Relaxed point defects in Nb5Hf11N16 (I4mm)

Each is one defect in a periodic cell, named by the atoms that it adds and removes. Nearby atoms may have rearranged, and its site needn't be the most stable one. Unless it was free, the lattice is the bulk crystal's, which may come from another functional.

One N vacancy (Hf22N31Nb10), relaxed in PBEsol:
63
Lattice="8.9299 0 0 0 -8.9299 0 0 0 -8.9415" pbc="T T T"
Nb 0 -6.771 -8.933
N 2.246 -6.684 -8.939
N 6.684 -6.684 -8.939
N 0 -4.465 -8.938
N 4.465 -4.465 -8.936
Nb 0 -2.159 -8.933
N 2.246 -2.246 -8.939
N 6.684 -2.246 -8.939
Nb 2.159 0 -8.933
N 4.465 0 -8.938
Nb 6.771 0 -8.933
Nb 0 0 -6.774
N 0 -6.68 -6.692
Hf 2.214 -6.716 -6.707
N 4.465 -6.697 -6.723
Hf 6.716 -6.716 -6.707
Hf 0 -4.465 -6.712
N 2.233 -4.465 -6.723
Hf 4.465 -4.465 -6.66
N 6.697 -4.465 -6.723
N 0 -2.249 -6.692
Hf 2.214 -2.214 -6.707
N 4.465 -2.233 -6.723
Hf 6.716 -2.214 -6.707
N 2.249 0 -6.692
Hf 4.465 0 -6.712
N 6.68 0 -6.692
Hf 0 -6.691 -4.468
N 2.213 -6.717 -4.471
Nb 4.465 -6.69 -4.452
N 6.717 -6.717 -4.471
N 0 -4.465 -4.472
Nb 2.24 -4.465 -4.452
N 4.465 -4.465 -4.485
Nb 6.69 -4.465 -4.452
Hf 0 -2.239 -4.468
N 2.213 -2.213 -4.471
Nb 4.465 -2.24 -4.452
N 6.717 -2.213 -4.471
Hf 2.239 0 -4.468
N 4.465 0 -4.472
Hf 6.691 0 -4.468
N 0 0 -4.447
N 0 -6.694 -2.256
Nb 4.465 -4.465 -2.296
N 0 -2.236 -2.256
N 2.236 0 -2.256
N 6.694 0 -2.256
Hf 2.253 -6.677 -2.242
N 4.465 -6.717 -2.21
Hf 6.677 -6.677 -2.242
Hf 0 -4.465 -2.231
N 2.213 -4.465 -2.21
N 6.717 -4.465 -2.21
Hf 2.253 -2.253 -2.242
Hf 6.677 -2.253 -2.242
N 4.465 -2.213 -2.21
Hf 4.465 0 -2.231
Hf 0 0 -2.135
Hf 4.465 -6.714 -0.006
Hf 2.216 -4.465 -0.006
Hf 6.714 -4.465 -0.006
Hf 4.465 -2.216 -0.006
